Relaxed surfaces of Ag3Si3Ge2P6 (I-43m)

Miller indices refer to the conventional cell with roughly a = 10.2 Å. A slab's termination, or an adsorbate's site, needn't be the most stable one. Unless it was free, the lattice is the bulk crystal's, which may come from another functional.

A (111) slab (24 Ag, 16 Ge, 48 P and 24 Si atoms), relaxed in r2SCAN with the first 56 atoms held:
112
Lattice="14.4487 0 0 7.2244 12.513 0 0 0 24.7773" pbc="T T F"
P 10.858 6.269 10.149
P 18.04 6.269 10.149
P 14.449 12.489 10.149
P 5.497 3.174 10.243
P 8.952 3.174 10.243
P 7.224 6.166 10.243
P 12.721 3.149 10.278
P 16.176 3.149 10.278
P 9.088 9.442 10.278
P 19.81 9.442 10.278
P 10.815 12.434 10.278
P 18.082 12.434 10.278
Ge 14.449 4.835 10.739
Ag 13.02 7.517 10.666
Ag 15.878 7.517 10.666
Ag 14.449 9.992 10.666
Ge 11.412 10.095 10.739
Ge 17.486 10.095 10.739
Si 5.418 1.043 10.974
Si 9.03 1.043 10.974
Si 3.612 4.171 10.974
Si 10.837 4.171 10.974
Si 5.418 7.299 10.974
Si 9.03 7.299 10.974
Ag 1.429 0.825 11.282
Ag 13.02 0.825 11.282
Ag 7.224 10.863 11.282
Ge 7.224 4.171 11.679
P 14.449 4.147 13.099
P 10.815 10.44 13.099
P 18.082 10.44 13.099
P 5.361 1.1 13.227
P 9.088 1.1 13.227
P 3.633 4.092 13.227
P 10.815 4.092 13.227
P 5.497 7.32 13.227
P 8.952 7.32 13.227
P 12.721 7.345 13.193
P 16.176 7.345 13.193
P 14.449 10.337 13.193
Ag 14.449 1.65 13.616
Ag 8.653 11.688 13.616
Ag 20.244 11.688 13.616
Ge 3.037 1.753 13.689
Ge 11.412 1.753 13.689
Ge 7.224 9.006 13.689
Si 12.643 5.214 13.924
Si 16.255 5.214 13.924
Si 10.837 8.342 13.924
Si 18.061 8.342 13.924
Si 12.643 11.47 13.924
Si 16.255 11.47 13.924
Ag 7.224 2.521 14.232
Ag 5.795 4.996 14.232
Ag 8.653 4.996 14.232
Ge 14.449 8.342 14.628
P 3.645 2.104 7.121
P 10.804 2.104 7.121
P 12.596 5.249 7.128
P 16.302 5.249 7.128
P 7.224 8.304 7.121
P 10.843 8.284 7.128
P 18.054 8.284 7.128
P 12.696 11.493 7.128
P 16.201 11.493 7.128
P 14.449 2.206 7.166
P 9.135 11.41 7.166
P 19.763 11.41 7.166
Ag 5.744 3.316 7.745
Ag 8.705 3.316 7.745
Ag 7.224 5.88 7.745
Ge 0 0 7.759
Ge 7.224 0.472 7.778
Ge 4.021 6.02 7.778
Ge 10.428 6.02 7.778
Si 3.706 0.052 7.992
Si 10.742 0.052 7.992
Si 1.898 3.184 7.992
Si 12.55 3.184 7.992
Si 5.416 9.277 7.992
Si 9.032 9.277 7.992
Ag 14.449 6.576 8.321
Ag 12.92 9.225 8.321
Ag 15.978 9.225 8.321
P 3.578 2.066 16.035
P 10.871 2.066 16.035
P 7.224 8.381 16.035
P 14.449 2.069 16.19
P 12.445 5.202 16.195
P 16.453 5.202 16.195
P 10.728 8.176 16.195
P 18.17 8.176 16.195
P 9.016 11.478 16.19
P 19.881 11.478 16.19
P 12.732 11.647 16.195
P 16.166 11.647 16.195
Ag 5.745 3.317 16.441
Ag 8.703 3.317 16.441
Ag 7.224 5.879 16.441
Ag 14.449 6.606 16.624
Ag 12.945 9.21 16.624
Ag 15.952 9.21 16.624
Ge 7.224 0.771 16.686
Ge 4.28 5.871 16.686
Ge 10.169 5.871 16.686
Si 3.584 0.045 16.996
Si 10.865 0.045 16.996
Si 1.831 3.082 16.996
Si 12.618 3.082 16.996
Si 5.471 9.386 16.996
Si 8.978 9.386 16.996
Ge 0 0 17.608
